Relaxed crystal structures

La3Ta2P2N4 (I4/mmm), relaxed in r2SCAN:
{"group": "I4/mmm", "cell": {"a": 4.141, "c": 22.26}, "sites": [["La", "2a", 0, 0, 0], ["La", "4e", 0, 0, 0.1653], ["Ta", "4e", 0, 0, 0.413], ["P", "4e", 0, 0, 0.3041], ["N", "8g", 0, 0.5, 0.0767]]}
